Relaxed structures: amorphous Zr73Si27 oxide

A learned potential made each cell by melting and quenching, and DFT then relaxed it at 0 K.

A cell of the glass, with its volume free (O66Si9Zr24), relaxed in r2SCAN+rVV10:
99
Lattice="10.7881 0 0 0 10.7881 0 0 0 10.7881" pbc="T T T"
Zr 0.181 1.848 0.039
O 2.053 1.162 0.161
Zr 4.92 4.037 0.176
O 2.327 6.948 0.212
O 4.362 10.542 0.154
O 8.871 7.493 0.516
Zr 7.65 2.285 0.612
O 1.771 9.439 0.586
O 9.454 3.66 0.683
O 0.205 5.614 0.701
O 6.824 4.278 0.946
Si 3.768 7.059 0.887
Zr 6.033 9.69 1.18
O 4.439 5.665 1.269
O 9.611 1.157 1.393
O 3.674 3.092 1.451
O 6.783 0.783 1.679
O 0.998 2.955 1.773
O 0.043 7.923 2.051
O 6.627 7.908 2.099
O 8.571 9.711 2.18
O 3.6 7.953 2.261
Si 2.466 3.194 2.498
Si 7.306 4.485 2.526
Si 9.595 0.119 2.597
Zr 8.735 7.722 2.575
Zr 10.665 4.628 2.673
O 8.622 5.485 2.652
Zr 1.669 9.049 2.797
O 7.571 2.91 2.868
O 2.069 4.765 2.992
O 5.525 9.995 3.098
O 0.246 10.471 3.159
O 6.137 5.073 3.431
Zr 5.201 7.975 3.642
O 3.034 10.238 3.599
Zr 6.691 0.899 3.812
O 8.901 0.848 3.917
O 2.752 2.435 3.902
O 10.212 3.282 4.026
O 0.105 5.936 4.277
O 1.731 7.876 4.436
O 9.427 8.51 4.404
Zr 2.254 5.87 4.702
O 4.188 6.403 4.71
O 4.87 1.048 4.846
O 6.752 7.365 4.764
Si 3.928 10.474 4.896
O 7.231 10.11 5.037
Zr 5.928 5.409 5.381
O 4.754 9.134 5.387
Zr 9.26 10.31 5.495
O 7.259 2 5.561
Zr 9.099 2.941 5.556
Zr 10.662 7.52 5.677
Zr 3.344 2.391 5.832
O 2.307 4.197 5.93
O 7.659 4.475 5.961
O 2.897 0.202 6.064
O 4.958 3.715 6.067
Zr 6.652 8.688 6.441
O 0.26 9.55 6.409
O 9.098 6.919 6.646
O 9.648 1.155 6.723
O 1.352 6.402 6.673
O 9.974 4.124 6.986
O 6.258 6.576 7.105
O 8.354 9.529 7.173
O 1.728 2.107 7.267
Zr 6.368 2.679 7.281
Zr 1.439 0.063 7.541
Zr 1.069 4.04 7.599
O 4.557 1.715 7.723
Zr 8.26 5.57 7.836
O 3.523 7.354 7.904
Si 2.048 6.796 8.149
O 5.551 9.251 8.075
O 6.995 0.873 8.155
O 7.327 3.887 8.488
Zr 8.98 0.142 8.629
O 2.014 5.308 8.798
O 1.054 7.869 8.821
Zr 5.224 7.091 8.891
Zr 5.219 0.296 8.954
O 2.893 10.424 8.953
O 0.212 0.535 9.079
O 7.451 7.263 9.122
O 9.668 5.632 9.316
O 4.887 5.212 9.362
O 0.363 3.5 9.622
O 9.61 9.097 9.565
O 8.853 1.651 9.908
Si 8.258 8.325 10.055
O 5.875 2.183 10.317
O 7.252 9.638 10.286
Si 10.248 4.643 10.426
Si 2.719 10.534 10.604
Zr 0.442 7.645 10.779
O 4.852 7.926 10.753

A cell of the glass, with its volume free (O66Si9Zr24), relaxed in r2SCAN+rVV10:
99
Lattice="10.6476 0 0 0 10.6476 0 0 0 10.6476" pbc="T T T"
O 8.396 6.446 0.039
Zr 4.314 7.196 0.211
O 8.051 0.948 0.284
O 2.251 7.308 0.315
O 4.407 1.928 0.36
Si 0.916 2.224 0.552
O 5.956 5.73 0.676
Zr 3.96 0.103 1.041
Zr 4.708 3.914 1.122
O 0.337 9.252 1.076
O 5.999 10.397 1.122
O 10.194 1.696 1.276
O 2.181 1.975 1.477
O 3.605 5.622 1.512
O 4.321 8.587 1.641
Zr 8.262 2.725 1.738
O 8.672 4.681 2.008
O 7.533 8.365 2.059
Zr 7.515 6.43 2.17
O 6.345 3.386 2.289
O 2.564 10.23 2.495
O 9.69 6.91 2.943
Zr 6.944 10.029 2.869
O 4.679 1.052 2.961
Zr 10.616 8.578 3.043
O 3.786 3.567 3.053
O 0.97 4.723 3.074
O 9.128 10.083 3.108
O 5.755 6.582 3.179
O 1.821 7.564 3.232
O 7.459 1.355 3.285
Zr 2.716 5.42 3.328
Zr 2.644 1.483 3.504
O 9.41 2.889 3.497
Zr 3.473 8.676 3.502
Zr 9.754 4.877 3.739
O 0.813 1.193 4.025
Zr 5.706 2.574 4.148
O 7.884 5.722 4.247
O 5.596 9.298 4.308
Zr 9.52 1.055 4.388
O 3.818 6.828 4.644
Si 5.342 6.227 4.683
O 3.334 10.24 4.933
O 5.53 4.618 5.025
O 0.181 9.314 4.954
O 3.452 2.355 5.249
O 2.398 4.826 5.474
Si 4.898 10.277 5.46
O 5.642 1.03 5.563
O 7.515 3.029 5.557
O 8.214 0.104 5.931
O 9.757 5.034 5.909
O 6.104 6.81 6.026
Zr 7.546 5.122 6.125
Si 2.967 3.496 6.232
O 10.094 1.689 6.274
O 1.055 7.349 6.525
Si 0.439 8.822 6.451
O 4.765 9.438 6.883
Zr 0.87 5.427 6.97
O 1.588 3.266 7.106
O 9.564 8.646 7.132
Zr 8.183 2.177 7.307
Si 8.533 9.918 7.254
O 1.271 9.989 7.283
O 4.159 3.742 7.384
Zr 0.808 1.492 7.745
O 7.532 3.999 7.883
Zr 5.721 7.762 7.916
O 7.214 9.268 7.912
O 2.97 1.25 8.092
O 7.648 6.542 8.08
O 2.476 5.666 8.157
Zr 3.191 9.842 8.285
O 9.246 0.308 8.357
O 9.982 2.895 8.403
O 6.659 1.326 8.456
Si 3.781 4.884 8.565
O 5.13 5.802 8.739
O 10.279 5.47 8.797
O 3.833 7.991 8.791
Zr 4.789 2.099 9.051
Zr 9.174 7.438 9.23
O 0.38 8.368 9.373
O 4.734 10.625 9.498
Si 10.067 4.029 9.579
Zr 7.105 5.077 9.657
O 0.793 1.194 9.865
O 3.605 3.948 9.852
O 6.023 8.187 9.922
Zr 6.78 10.235 9.892
O 6.056 3.435 10.078
O 8.564 9.145 10.177
O 2.461 9.811 10.282
O 8.673 3.805 10.363
Zr 9.786 0.049 10.581
O 0.685 3.707 10.565
Si 1.398 8.587 10.613
